Relaxed structures from a DFT study of an O vacancy near the interface of amorphous SiO2 on amorphous InGaZnO4 (model 2)

They can include metastable forms and reference structures, such as a clean host or a free molecule. Learned potentials proposed many of the starting structures, and made any amorphous part.

A periodic cell (Ga20In20O149Si35Zn20, charge +2), relaxed in r2SCAN:
244
Lattice="11 0 0 0 11 0 0 0 26.7144" pbc="T T T"
In 0 9.015 0.032
Zn 9.074 1.17 0.219
O 7.054 1.52 0.173
In 8.494 5.878 0.156
O 3.556 9.048 0.157
Zn 10.84 3.544 0.534
O 7.309 4.012 0.48
O 6.726 6.964 0.712
O 6.78 9.533 0.879
Zn 5.934 0.254 0.991
O 9.771 10.541 0.976
Ga 2.573 10.5 1.104
Zn 2.64 7.553 1.198
O 9.707 7.785 1.28
O 3.873 6.216 1.698
O 4.244 0.097 1.786
Zn 2.454 2.488 1.824
O 1.494 9.142 1.838
O 9.633 2.48 1.861
O 1.116 4.022 1.992
O 1.651 0.804 2.229
O 9.101 5.318 2.228
In 8.457 9.237 2.208
Zn 10.613 0.682 2.436
In 7.831 3.451 2.484
In 5.681 6.662 2.483
Zn 10.584 6.66 2.555
O 1.417 6.821 3.064
O 3.509 3.283 3.205
In 2.734 5.19 3.156
O 6.636 1.956 3.302
O 6.626 4.992 3.406
Ga 4.598 10.297 3.429
In 10.811 3.54 3.536
O 7.394 7.627 3.458
O 8.969 10.831 3.479
Ga 1.723 8.583 3.649
O 6.402 10.234 3.704
O 3.625 8.757 3.769
Ga 8.341 5.935 4.049
Zn 4.893 2.359 4.132
Zn 1.929 0.845 4.322
O 0.158 1.669 4.327
Ga 7.445 0.693 4.388
O 4.389 6.182 4.394
O 9.014 4.026 4.499
O 9.944 6.79 4.532
O 3.905 0.592 4.553
O 0.947 9.957 4.662
Zn 7.008 8.813 4.996
O 1.258 4.583 5.051
Ga 5.691 5.062 5.098
Zn 10.105 10.959 5.12
Ga 3.863 7.671 5.466
O 1.933 7.742 5.616
O 8.719 1.321 5.671
O 5.341 3.442 5.743
O 7.185 5.952 5.744
O 8.503 9.611 5.935
In 0.3 6.33 6.033
O 5.248 8.906 5.982
O 6.287 0.811 6.247
O 2.28 1.642 6.319
Ga 1.883 3.442 6.344
In 9.347 3.145 6.404
Ga 1.148 9.363 6.472
In 4.417 10.954 6.514
O 4.367 6.63 7.008
O 10.937 10.79 7
Zn 6.167 2.58 7.247
O 9.688 5.154 7.152
Zn 7.934 0.397 7.275
Ga 8.029 5.913 7.344
O 2.733 9.876 7.266
O 0.245 3.015 7.426
Ga 0.915 1.193 7.539
O 10.864 8.22 7.487
Ga 9.084 8.92 7.504
Zn 5.826 7.845 7.579
O 3.004 3.985 7.681
O 7.821 7.628 7.934
O 8.093 2.458 8.03
O 1.361 6.067 7.981
Ga 3.204 5.797 8.133
O 4.451 0.649 8.569
Zn 3.377 2.406 8.741
O 8.357 10.144 8.734
Zn 0.167 4.653 8.798
O 7.262 5.265 8.926
O 5.53 3.055 9.003
O 5.326 8.799 9.117
O 1.711 1.227 9.172
Ga 0.624 7.608 9.221
In 3.489 9.78 9.215
O 10.356 6.299 9.632
O 4.184 5.78 9.726
O 2.463 7.877 9.666
Ga 8.521 2.539 9.834
Ga 5.677 4.673 9.832
O 9.979 1.403 9.909
Ga 8.648 5.789 10.084
Zn 9.654 10.51 10.137
In 5.25 1.389 10.454
Ga 0.651 1.925 10.495
In 6.848 8.918 10.451
O 10.998 9.056 10.455
O 9.147 4.099 10.644
O 3.645 2.708 10.71
O 0.946 3.782 10.679
O 7.297 1.956 11.103
Ga 3.658 7.115 11.093
O 7.994 7.126 11.134
O 3.299 10.616 11.088
O 5.871 10.622 11.391
Ga 2.66 3.94 11.55
O 6.101 4.768 11.609
O 8.49 9.764 11.603
In 1.442 10.004 11.749
O 5.329 7.858 11.838
Zn 10.522 4.576 12.03
O 0.736 1.028 12.076
O 2.986 5.676 12.155
In 9.648 8.085 12.275
O 2.737 8.268 12.365
O 10.829 6.396 12.487
In 7.38 0.317 12.646
Zn 7.053 3.38 12.582
In 6.716 6.399 12.784
In 4.298 9.703 12.802
Zn 1.438 7.055 13.199
O 2.488 3.422 13.308
O 0.28 9.042 13.387
O 6.111 1.991 13.523
O 8.096 4.728 13.564
O 10.359 3.467 13.68
O 8.209 7.547 13.815
O 2.363 10.561 13.81
O 8.915 0.724 13.861
In 0.946 2.03 13.882
O 5.626 10.601 14.148
In 3.399 5.039 14.227
O 5.232 6.183 14.341
Si 1.102 9.889 14.546
Si 9.174 4.098 14.639
Si 5.56 1.115 14.786
O 0.109 0.096 15.028
O 2.12 6.503 15.049
O 4.072 1.562 15.225
Si 9.459 10.997 15.168
Si 8.146 8.097 15.346
O 8.944 9.485 15.299
O 8.325 3.03 15.497
O 3.994 8.224 15.523
Si 5.265 7.218 15.633
O 1.61 2.561 15.695
O 6.555 8.154 15.665
O 9.846 5.076 15.758
O 1.434 8.938 15.791
Si 2.506 7.762 16.04
O 6.528 1.243 16.081
O 3.86 4.016 16.142
Si 3.115 2.463 16.158
O 9.095 0.748 16.536
O 8.784 7.245 16.533
Si 7.945 1.876 16.559
O 5.095 6.237 16.902
Si 9.376 5.862 17.11
Si 4.648 4.774 17.424
O 2.584 7.508 17.611
O 3.127 1.996 17.679
O 5.914 3.92 17.858
O 8.239 5.062 17.923
O 7.944 2.428 18.067
O 10.543 6.216 18.164
O 0.729 0.823 18.411
Si 7.382 3.855 18.559
O 3.637 4.878 18.648
Si 1.993 1.807 18.815
Si 2.58 7.949 19.18
O 1.382 3.223 19.287
O 9.845 9.817 19.259
O 2.992 9.49 19.416
Si 10.846 0.081 19.572
Si 10.852 6.591 19.724
O 1.125 7.577 19.744
O 2.881 1.109 19.976
O 3.644 7.083 20.01
O 7.355 3.914 20.163
Si 3.798 5.493 20.155
O 9.942 1.175 20.376
O 9.685 7.465 20.444
O 0.129 5.196 20.519
Si 2.559 10.619 20.511
Si 9.28 9.027 20.609
O 0.962 10.514 20.614
Si 1.257 4.036 20.683
O 5.26 5.294 20.734
O 2.661 4.775 21.037
O 7.691 9.092 20.973
Si 6.471 4.484 21.402
Si 9.402 0.623 21.811
O 0.991 2.921 21.827
O 9.824 10.009 21.842
O 7.777 0.585 21.904
O 3.196 10.483 21.96
O 5.817 3.268 22.24
Si 7.241 10.06 22.228
O 7.309 5.477 22.329
O 5.654 9.91 22.343
O 10.061 1.526 22.975
Si 4.385 10.628 23.019
Si 0.474 2.289 23.21
O 4.841 1.126 23.404
O 9.622 5.02 23.416
O 8.807 7.44 23.366
Si 5.286 2.651 23.612
Si 8.263 5.914 23.557
O 7.859 9.786 23.714
O 1.415 1.249 24.058
O 3.95 3.392 24.217
O 0.457 3.489 24.283
O 0.966 6.016 24.258
Si 8.888 8.713 24.362
O 3.854 9.934 24.373
Si 10.787 4.926 24.5
O 6.464 2.843 24.731
O 3.243 7.35 24.818
O 10.34 9.195 24.814
O 7.617 5.703 24.995
Si 2.067 6.386 25.38
O 5.599 8.366 25.41
Si 4.01 8.679 25.361
Si 1.253 1.278 25.679
Si 3.482 3.548 25.751
O 8.193 8.269 25.796
O 2.743 4.973 25.947
O 10.278 4.966 26.069
O 10.831 1.835 26.241
O 2.427 2.361 26.31
Si 6.413 2.967 26.343
O 1.551 10.812 26.293
Si 6.749 8.306 26.505
O 1.294 7.18 26.568
O 4.807 3.228 26.694

A periodic cell (Ga20In20O149Si35Zn20, charge +2), relaxed in r2SCAN:
244
Lattice="11 0 0 0 11 0 0 0 26.7144" pbc="T T T"
In 10.976 8.997 0.06
Zn 9.062 1.163 0.213
O 7.029 1.479 0.164
In 8.454 5.838 0.153
O 3.554 9.031 0.153
O 7.315 3.958 0.475
Zn 10.797 3.536 0.575
O 6.7 6.921 0.737
Zn 5.892 0.183 0.89
O 6.759 9.48 0.896
O 9.74 10.534 0.973
Ga 2.567 10.491 1.075
Zn 2.624 7.544 1.195
O 9.682 7.804 1.338
Zn 2.421 2.516 1.745
O 3.859 6.214 1.712
O 4.242 0.076 1.765
O 1.482 9.147 1.817
O 9.642 2.46 1.881
O 1.077 4.038 2.024
O 1.637 0.82 2.164
O 9.011 5.33 2.232
In 8.437 9.253 2.244
Zn 10.605 0.676 2.416
In 7.865 3.443 2.492
In 5.665 6.64 2.518
Zn 10.523 6.634 2.594
O 1.372 6.826 3.037
O 3.491 3.289 3.123
In 2.701 5.211 3.164
O 6.647 2.01 3.385
O 6.547 4.911 3.417
Ga 4.61 10.253 3.404
O 8.983 10.863 3.486
O 7.354 7.566 3.559
Ga 1.699 8.565 3.631
In 10.916 3.502 3.654
O 3.61 8.739 3.741
O 6.419 10.246 3.684
Zn 4.847 2.297 3.969
Ga 8.314 5.865 4.102
Zn 1.945 0.776 4.203
O 0.228 1.617 4.346
Ga 7.465 0.701 4.402
O 4.365 6.219 4.412
O 3.88 0.573 4.48
O 9.085 4.001 4.501
O 9.934 6.708 4.571
O 0.961 9.958 4.615
Zn 6.966 8.838 5.025
O 1.556 4.582 5.104
Ga 5.573 4.992 5.062
Zn 10.111 0.033 5.151
Ga 3.82 7.711 5.484
O 1.897 7.742 5.618
O 8.697 1.38 5.684
O 4.728 3.515 5.757
O 7.144 5.58 5.787
O 8.46 9.705 5.907
O 5.201 8.97 5.968
Ga 2.795 3.589 6.139
In 0.3 6.286 6.097
O 6.218 0.928 6.221
O 2.555 1.765 6.412
Ga 1.135 9.408 6.447
In 4.319 0.077 6.508
In 9.301 3.209 6.484
O 0.058 10.91 6.93
O 4.268 6.699 7.05
O 9.656 5.23 7.201
Zn 7.912 0.447 7.276
Zn 6.054 2.537 7.304
O 2.747 9.864 7.253
Ga 1.022 1.355 7.43
Ga 7.967 5.895 7.36
O 10.82 8.283 7.39
Ga 9.035 8.919 7.444
O 0.096 2.946 7.478
Zn 5.742 7.92 7.584
O 7.709 7.652 7.714
O 2.799 4.178 7.916
O 8 2.49 8.055
O 1.189 6.158 8.124
Ga 3.104 6.132 8.341
O 4.487 0.661 8.595
Zn 0.79 4.312 8.641
O 8.369 10.153 8.683
Zn 3.386 2.497 8.841
O 5.41 3.145 8.96
O 7.267 5.314 8.983
O 1.736 1.349 9.135
Ga 0.6 7.769 9.178
O 5.323 8.785 9.19
In 3.483 9.788 9.214
O 2.555 7.775 9.537
Ga 8.534 2.622 9.833
O 4.239 5.841 9.805
Ga 5.69 4.699 9.878
O 9.936 1.446 10.005
O 10.08 7.083 9.951
Zn 9.743 10.506 10.011
Ga 8.709 5.88 10.059
O 0.395 9.466 10.102
In 5.222 1.326 10.512
Ga 0.638 1.94 10.473
In 6.866 8.879 10.505
O 9.235 4.198 10.575
O 1.018 3.805 10.664
O 3.704 2.709 10.809
O 7.276 2.014 11.073
O 3.425 10.659 11.092
Ga 3.721 7.115 11.154
O 7.835 7.052 11.194
O 5.978 10.598 11.435
O 8.621 9.71 11.518
Ga 2.695 3.941 11.611
O 6.016 4.729 11.678
In 1.511 10.116 11.743
O 5.323 7.875 11.945
Zn 10.543 4.544 12.025
O 0.807 1.105 12.08
O 2.998 5.688 12.209
In 9.631 7.955 12.197
O 2.716 8.297 12.277
In 7.518 0.336 12.566
Zn 6.987 3.36 12.625
O 10.844 6.33 12.576
In 6.693 6.356 12.847
In 4.335 9.679 12.834
Zn 1.467 7.06 13.165
O 0.276 9.045 13.296
O 2.472 3.432 13.358
O 6.154 1.891 13.517
O 8.078 4.703 13.57
O 10.347 3.452 13.682
O 8.22 7.528 13.822
O 2.376 10.528 13.798
O 8.965 0.742 13.856
In 0.935 2.04 13.916
O 5.613 10.528 14.214
In 3.393 5.031 14.277
O 5.229 6.15 14.401
Si 1.089 9.85 14.492
Si 9.164 4.088 14.64
Si 5.589 1.047 14.798
O 0.124 0.067 15.008
O 2.115 6.499 15.048
O 4.112 1.556 15.235
Si 9.478 10.99 15.165
Si 8.158 8.089 15.345
O 8.919 9.498 15.292
O 8.314 3.02 15.498
O 3.994 8.209 15.547
O 1.627 2.511 15.732
Si 5.265 7.204 15.676
O 6.57 8.115 15.698
O 1.41 8.907 15.746
O 9.84 5.061 15.761
Si 2.494 7.754 16.038
O 6.559 1.199 16.094
Si 3.14 2.426 16.176
O 3.858 3.995 16.17
O 9.138 0.759 16.53
O 8.83 7.259 16.532
Si 7.962 1.862 16.563
O 5.076 6.231 16.951
Si 9.38 5.859 17.107
Si 4.642 4.756 17.448
O 2.549 7.511 17.612
O 3.148 1.959 17.7
O 5.912 3.901 17.869
O 8.222 5.071 17.91
O 7.961 2.427 18.068
O 10.542 6.189 18.174
O 0.732 0.806 18.427
Si 7.387 3.852 18.554
O 3.627 4.846 18.669
Si 2.002 1.787 18.827
Si 2.566 7.935 19.184
O 1.392 3.206 19.293
O 9.843 9.8 19.271
O 2.976 9.476 19.424
Si 10.842 0.066 19.583
Si 10.845 6.57 19.732
O 1.118 7.555 19.763
O 2.876 1.091 20.002
O 3.639 7.069 20.002
O 7.361 3.917 20.158
Si 3.788 5.48 20.165
O 9.93 1.156 20.386
O 0.118 5.174 20.527
O 9.678 7.446 20.453
Si 2.547 10.6 20.526
Si 9.277 9.009 20.619
O 0.951 10.5 20.633
Si 1.253 4.021 20.686
O 5.25 5.282 20.744
O 7.687 9.07 20.985
O 2.648 4.771 21.053
Si 6.469 4.474 21.395
Si 9.394 0.604 21.822
O 0.981 2.906 21.828
O 7.77 0.561 21.925
O 9.815 9.99 21.857
O 3.184 10.445 21.975
O 5.826 3.25 22.231
Si 7.237 10.034 22.241
O 7.3 5.47 22.326
O 5.649 9.89 22.346
O 10.049 1.515 22.983
Si 4.381 10.611 23.019
Si 0.462 2.28 23.21
O 4.826 1.115 23.387
O 9.595 4.984 23.437
O 8.806 7.41 23.387
Si 5.282 2.636 23.598
Si 8.243 5.889 23.565
O 7.842 9.75 23.733
O 1.406 1.241 24.053
O 3.95 3.387 24.201
O 0.45 3.476 24.288
O 0.936 6.004 24.265
Si 8.875 8.681 24.383
O 3.873 9.929 24.389
Si 10.767 4.905 24.514
O 6.457 2.811 24.724
O 3.217 7.347 24.803
O 10.32 9.175 24.841
O 7.577 5.675 24.994
Si 2.047 6.379 25.375
O 5.588 8.32 25.42
Si 4.004 8.658 25.358
Si 1.238 1.273 25.673
Si 3.479 3.546 25.733
O 8.18 8.218 25.816
O 2.74 4.97 25.935
O 10.257 4.948 26.084
O 10.822 1.832 26.249
O 2.416 2.365 26.297
Si 6.401 2.934 26.336
O 1.546 10.805 26.27
Si 6.734 8.254 26.52
O 1.278 7.166 26.569
O 4.798 3.216 26.68

A periodic cell (Ga20In20O149Si35Zn20), relaxed in r2SCAN:
244
Lattice="11 0 0 0 11 0 0 0 26.7144" pbc="T T T"
In 8.4 5.799 0.114
In 10.993 9.041 0.085
Zn 9.026 1.173 0.238
O 6.979 1.466 0.157
O 3.529 9.075 0.164
O 7.238 3.968 0.542
Zn 10.743 3.521 0.654
O 6.69 6.918 0.748
O 6.78 9.492 0.901
Zn 5.889 0.184 0.974
O 9.747 10.556 0.996
Ga 2.537 10.546 1.124
Zn 2.636 7.594 1.248
O 9.714 7.81 1.312
O 3.914 6.256 1.694
O 4.224 0.089 1.799
O 9.521 2.419 1.786
Zn 2.374 2.563 1.809
O 1.452 9.195 1.837
O 1.013 4.074 2.082
O 1.635 0.865 2.197
O 9.008 5.358 2.155
In 8.47 9.236 2.248
Zn 10.56 0.751 2.46
Zn 10.63 6.581 2.452
In 7.888 3.457 2.582
In 5.69 6.658 2.579
O 1.43 6.874 2.961
O 3.538 3.364 3.067
In 2.759 5.276 3.183
O 6.614 2.019 3.375
O 7.422 7.634 3.487
Ga 4.542 10.309 3.463
O 8.92 10.808 3.522
O 6.671 5.051 3.694
Ga 1.63 8.608 3.676
O 6.346 10.214 3.739
O 3.519 8.824 3.801
In 0.053 3.631 3.891
Ga 8.412 5.974 3.93
Zn 4.842 2.397 4.059
O 0.119 1.639 4.247
Zn 1.905 0.865 4.332
Ga 7.374 0.668 4.406
O 9.1 4.066 4.442
O 4.34 6.339 4.395
O 3.876 0.648 4.545
O 10.014 6.692 4.508
O 0.89 10.027 4.636
Zn 10.079 0.009 5.15
O 1.568 4.68 5.078
Zn 6.908 8.741 5.079
Ga 5.54 5.253 5.294
O 1.778 7.793 5.584
Ga 3.71 7.781 5.558
O 8.648 1.266 5.652
O 4.695 3.652 5.707
O 5.165 8.937 6.024
Ga 2.782 3.66 6.126
O 8.371 9.519 6.058
O 6.205 0.983 6.216
O 2.3 1.877 6.21
In 0.181 6.413 6.226
O 6.714 6.407 6.172
In 8.935 3.143 6.421
Ga 1.083 9.517 6.492
In 4.403 10.987 6.527
O 0.015 0.022 6.934
O 4.072 6.645 7.035
Zn 6.176 2.705 7.25
Ga 7.662 5.207 7.244
O 2.754 9.812 7.198
Zn 7.86 0.363 7.299
O 10.821 3.129 7.332
Ga 0.845 1.587 7.367
O 9.499 5.63 7.519
O 10.839 8.356 7.455
Zn 5.791 7.625 7.581
Ga 8.988 8.812 7.611
O 2.833 4.136 7.876
O 7.986 2.196 8.189
O 1.096 6.108 8.18
Ga 2.995 5.973 8.355
O 7.888 7.632 8.482
O 4.393 0.621 8.558
Zn 10.93 4.561 8.705
Zn 3.345 2.516 8.839
O 8.418 10.204 8.755
O 1.634 1.523 9.028
O 5.396 3.053 8.965
O 7.098 5.248 9.025
O 5.361 8.74 9.049
Ga 0.668 7.832 9.223
In 3.522 9.702 9.167
O 2.573 7.741 9.532
Ga 8.672 6.228 9.617
O 4.141 5.732 9.826
Ga 8.578 2.679 9.851
Ga 5.61 4.605 9.943
O 0.547 9.602 10.004
Zn 9.858 10.578 10.005
O 10.271 7.113 10.144
O 9.964 1.514 10.167
O 9.426 4.376 10.156
In 7.052 8.899 10.227
In 5.241 1.305 10.425
Ga 0.689 2.022 10.502
O 3.697 2.68 10.813
O 1.02 3.84 10.817
O 3.497 10.632 11.04
O 7.32 2.127 11.114
O 7.889 7.048 11.147
Ga 3.703 7.078 11.127
O 6.093 10.582 11.287
O 8.736 9.718 11.481
Ga 2.719 3.933 11.641
In 1.575 10.131 11.738
O 5.881 4.705 11.762
Zn 10.502 4.665 11.887
O 5.305 7.837 11.861
O 0.929 1.123 12.073
O 2.965 5.698 12.237
In 9.636 7.913 12.188
O 2.716 8.286 12.25
In 7.623 0.356 12.421
Zn 6.912 3.364 12.688
In 6.702 6.39 12.743
In 4.424 9.637 12.716
O 10.789 6.3 12.785
Zn 1.463 7.056 13.147
O 0.308 9.049 13.281
O 2.61 3.41 13.41
O 6.169 1.808 13.483
O 8.078 4.714 13.533
O 10.339 3.452 13.604
O 8.964 0.707 13.843
O 8.171 7.568 13.811
O 2.434 10.504 13.782
In 0.965 2.103 13.875
In 3.472 5.076 14.248
O 5.601 10.448 14.188
O 5.291 6.203 14.397
Si 1.134 9.852 14.464
Si 9.174 4.078 14.576
Si 5.611 0.964 14.757
O 0.162 0.066 14.978
O 2.17 6.503 15.06
Si 9.521 10.973 15.135
O 4.157 1.513 15.243
Si 8.176 8.091 15.34
O 8.976 9.48 15.335
O 8.293 3.015 15.435
O 4.037 8.224 15.6
O 1.645 2.469 15.725
Si 5.309 7.223 15.691
O 1.446 8.919 15.74
O 9.858 4.993 15.754
O 6.611 8.135 15.788
O 6.598 1.126 16.05
Si 2.527 7.765 16.032
Si 3.169 2.407 16.133
O 3.886 3.978 16.146
O 9.192 0.777 16.491
Si 7.982 1.842 16.495
O 8.871 7.216 16.491
O 5.105 6.213 16.945
Si 9.396 5.818 17.076
Si 4.654 4.74 17.42
O 2.553 7.513 17.616
O 3.169 1.963 17.675
O 5.912 3.878 17.871
O 8.232 5.053 17.903
O 7.967 2.407 18.009
O 10.546 6.157 18.167
O 0.751 0.791 18.414
Si 7.397 3.82 18.522
O 3.634 4.838 18.643
Si 2.023 1.779 18.791
Si 2.574 7.923 19.18
O 1.399 3.19 19.275
O 9.865 9.787 19.27
O 2.991 9.46 19.444
Si 10.861 0.06 19.57
Si 10.854 6.551 19.716
O 1.124 7.542 19.761
O 2.896 1.085 19.973
O 3.643 7.05 20.004
O 7.367 3.864 20.135
Si 3.804 5.46 20.139
O 9.94 1.146 20.37
O 9.69 7.433 20.445
O 0.138 5.16 20.521
Si 2.565 10.604 20.521
Si 9.296 8.998 20.617
O 0.968 10.508 20.632
Si 1.27 4.001 20.671
O 5.27 5.257 20.713
O 2.671 4.743 21.033
O 7.705 9.063 20.986
Si 6.489 4.451 21.37
Si 9.411 0.599 21.812
O 1.001 2.883 21.81
O 7.788 0.554 21.917
O 9.833 9.985 21.851
O 3.205 10.474 21.972
Si 7.253 10.03 22.242
O 5.841 3.262 22.251
O 7.34 5.462 22.27
O 5.662 9.9 22.343
O 10.058 1.523 22.963
Si 4.398 10.625 23.027
Si 0.477 2.281 23.205
O 4.851 1.127 23.393
O 9.609 4.983 23.438
O 8.803 7.403 23.382
Si 8.249 5.877 23.54
Si 5.287 2.655 23.623
O 7.854 9.743 23.731
O 1.401 1.238 24.055
O 3.939 3.39 24.205
O 0.479 3.496 24.257
O 0.922 6.025 24.305
Si 8.872 8.665 24.398
O 3.88 9.936 24.384
Si 10.77 4.903 24.532
O 6.446 2.843 24.757
O 3.2 7.374 24.819
O 7.547 5.644 24.948
O 10.313 9.157 24.857
Si 2.042 6.399 25.41
O 5.572 8.332 25.449
Si 3.989 8.682 25.384
Si 1.216 1.292 25.682
Si 3.455 3.55 25.74
O 8.154 8.186 25.806
O 2.742 4.986 25.937
O 10.233 4.918 26.087
O 10.794 1.853 26.219
O 2.383 2.387 26.289
O 1.535 10.829 26.285
Si 6.364 2.929 26.379
Si 6.723 8.258 26.546
O 1.288 7.178 26.61
O 4.76 3.209 26.688

A periodic cell (Ga20In20O149Si35Zn20, charge +1, net moment 1 μB), relaxed in r2SCAN:
244
Lattice="11 0 0 0 11 0 0 0 26.7144" pbc="T T T"
In 8.421 5.812 0.111
In 10.963 9.028 0.052
Zn 9.031 1.177 0.236
O 6.99 1.484 0.163
O 3.515 9.049 0.151
O 7.239 3.978 0.542
Zn 10.769 3.517 0.596
O 6.707 6.914 0.748
Zn 5.871 0.175 0.892
O 6.757 9.482 0.891
O 9.724 10.55 0.997
Ga 2.529 10.519 1.085
Zn 2.626 7.56 1.214
O 9.678 7.797 1.288
O 4.216 0.091 1.75
O 3.907 6.221 1.67
O 9.578 2.439 1.829
Zn 2.41 2.528 1.762
O 1.417 9.184 1.798
O 1.056 4.056 2.019
O 1.625 0.845 2.178
O 9.025 5.329 2.165
In 8.445 9.239 2.245
Zn 10.578 0.721 2.44
Zn 10.62 6.614 2.445
In 7.874 3.443 2.561
In 5.681 6.638 2.552
O 1.433 6.858 2.943
O 3.519 3.317 3.092
In 2.738 5.231 3.134
O 6.626 2.013 3.389
Ga 4.56 10.288 3.4
O 7.404 7.616 3.502
O 8.946 10.806 3.542
Ga 1.614 8.616 3.617
In 10.977 3.611 3.743
O 6.665 5.035 3.699
O 3.521 8.797 3.713
O 6.363 10.216 3.712
Ga 8.421 5.96 3.914
Zn 4.849 2.365 4.039
Zn 1.925 0.855 4.269
O 0.163 1.664 4.293
Ga 7.404 0.669 4.404
O 4.324 6.277 4.369
O 3.875 0.62 4.484
O 9.049 4.029 4.471
O 10.015 6.709 4.475
O 0.919 10.032 4.619
Zn 10.127 0.068 5.137
O 1.547 4.614 5.089
Zn 6.875 8.767 5.052
Ga 5.515 5.18 5.255
Ga 3.678 7.743 5.438
O 1.769 7.787 5.531
O 8.662 1.295 5.685
O 4.74 3.581 5.776
O 5.099 8.917 5.96
In 0.274 6.288 6.121
O 8.312 9.518 6.084
O 6.195 0.91 6.201
Ga 2.766 3.604 6.158
O 6.599 6.314 6.248
O 2.432 1.777 6.312
In 9.243 3.146 6.44
In 4.313 0.023 6.488
Ga 1.099 9.455 6.46
O 0.014 10.955 6.941
O 3.942 6.636 6.975
O 9.529 5.207 7.061
O 2.73 9.834 7.238
Zn 7.852 0.355 7.27
Zn 6.032 2.527 7.303
Ga 7.874 5.857 7.436
O 10.877 8.308 7.449
Ga 0.966 1.424 7.451
O 0.009 2.996 7.513
Zn 5.54 7.649 7.494
Ga 9.078 8.862 7.583
O 2.795 4.118 7.917
O 7.969 2.447 8.031
O 1.056 6.087 8.195
Ga 2.967 5.976 8.365
O 8.247 7.417 8.389
O 4.478 0.624 8.555
Zn 0.224 4.424 8.84
O 8.368 10.156 8.758
Zn 3.345 2.505 8.883
O 5.387 3.087 8.993
O 5.442 8.716 9.015
O 1.719 1.371 9.13
O 7.251 5.18 9.062
Ga 0.663 7.83 9.233
In 3.572 9.714 9.169
O 2.581 7.747 9.528
Ga 8.568 2.745 9.77
O 4.212 5.797 9.774
Ga 5.664 4.657 9.913
Ga 8.766 6.143 9.896
O 9.939 1.528 10.044
O 0.498 9.592 10.018
Zn 9.817 10.579 10.024
O 9.514 4.376 10.19
O 10.349 7.082 10.264
In 7.013 8.925 10.323
In 5.259 1.329 10.457
Ga 0.665 1.965 10.498
O 1.041 3.808 10.766
O 3.697 2.652 10.851
O 3.506 10.606 11.047
O 7.347 2.148 11.058
Ga 3.715 7.088 11.126
O 7.883 7.107 11.192
O 6.094 10.612 11.312
O 8.725 9.733 11.508
Ga 2.732 3.921 11.648
O 5.93 4.745 11.732
In 1.572 10.128 11.721
O 5.321 7.876 11.851
Zn 10.577 4.649 11.962
O 0.853 1.101 12.087
O 3 5.686 12.213
In 9.668 7.954 12.272
O 2.718 8.276 12.262
In 7.625 0.391 12.444
Zn 6.942 3.388 12.654
In 6.692 6.409 12.791
In 4.396 9.646 12.766
O 10.795 6.298 12.854
Zn 1.476 7.058 13.168
O 0.312 9.069 13.283
O 2.544 3.434 13.408
O 6.182 1.842 13.46
O 8.09 4.739 13.518
O 10.339 3.461 13.618
O 8.992 0.738 13.839
O 8.174 7.582 13.834
O 2.433 10.515 13.774
In 0.942 2.084 13.899
O 5.618 10.487 14.18
In 3.449 5.073 14.267
O 5.268 6.221 14.399
Si 1.137 9.867 14.471
Si 9.173 4.108 14.584
Si 5.617 1.005 14.747
O 0.166 0.08 14.987
Si 9.522 -0.001 15.142
O 2.168 6.515 15.071
O 4.157 1.547 15.215
O 8.966 9.509 15.326
O 8.291 3.044 15.431
Si 8.169 8.117 15.363
O 4.027 8.247 15.594
O 1.647 2.478 15.73
O 9.849 5.034 15.75
Si 5.295 7.241 15.699
O 1.441 8.929 15.74
O 6.598 8.153 15.784
O 6.599 1.166 16.037
Si 2.523 7.779 16.047
Si 3.171 2.415 16.14
O 3.884 3.989 16.149
O 9.19 0.806 16.491
Si 7.982 1.875 16.499
O 8.865 7.252 16.514
O 5.09 6.23 16.946
Si 9.395 5.847 17.086
Si 4.648 4.754 17.429
O 2.555 7.535 17.627
O 3.178 1.955 17.674
O 5.912 3.902 17.872
O 8.23 5.077 17.904
O 7.968 2.435 18.01
O 10.557 6.173 18.161
O 0.754 0.79 18.406
Si 7.397 3.846 18.529
O 3.62 4.848 18.642
Si 2.024 1.779 18.79
Si 2.574 7.933 19.199
O 1.399 3.193 19.261
O 9.867 9.786 19.254
O 2.992 9.467 19.466
Si 10.857 0.062 19.562
Si 10.852 6.558 19.718
O 1.124 7.546 19.772
O 2.894 1.092 19.975
O 3.643 7.052 20.011
O 7.374 3.884 20.139
Si 3.791 5.461 20.144
O 9.927 1.147 20.352
O 9.681 7.435 20.435
O 0.126 5.159 20.51
Si 2.557 10.617 20.534
Si 9.285 9 20.599
O 0.959 10.519 20.633
Si 1.258 4.001 20.659
O 5.257 5.244 20.709
O 2.655 4.745 21.032
O 7.691 9.065 20.957
Si 6.481 4.454 21.372
Si 9.393 0.6 21.792
O 0.985 2.881 21.794
O 9.815 9.986 21.835
O 7.769 0.556 21.892
O 3.181 10.501 21.992
O 5.847 3.249 22.243
Si 7.232 10.03 22.21
O 7.309 5.474 22.282
O 5.641 9.9 22.309
O 10.039 1.52 22.948
Si 4.395 10.626 23.025
Si 0.458 2.274 23.185
O 4.87 1.116 23.414
O 9.588 4.977 23.42
O 8.8 7.405 23.373
Si 8.236 5.883 23.537
Si 5.295 2.649 23.616
O 7.825 9.741 23.703
O 1.387 1.233 24.035
O 3.942 3.384 24.192
O 0.458 3.484 24.246
O 0.909 6.016 24.272
Si 8.854 8.678 24.372
O 3.89 9.929 24.385
Si 10.756 4.898 24.503
O 6.45 2.854 24.753
O 3.184 7.364 24.796
O 10.291 9.184 24.833
O 7.55 5.656 24.956
Si 2.025 6.388 25.381
O 5.558 8.297 25.445
Si 3.981 8.662 25.368
Si 1.21 1.281 25.657
Si 3.451 3.546 25.72
O 8.146 8.206 25.79
O 2.724 4.975 25.915
O 10.232 4.918 26.067
O 10.789 1.839 26.213
O 2.383 2.372 26.272
O 1.522 10.817 26.261
Si 6.364 2.943 26.371
Si 6.718 8.248 26.532
O 1.268 7.166 26.583
O 4.755 3.212 26.681
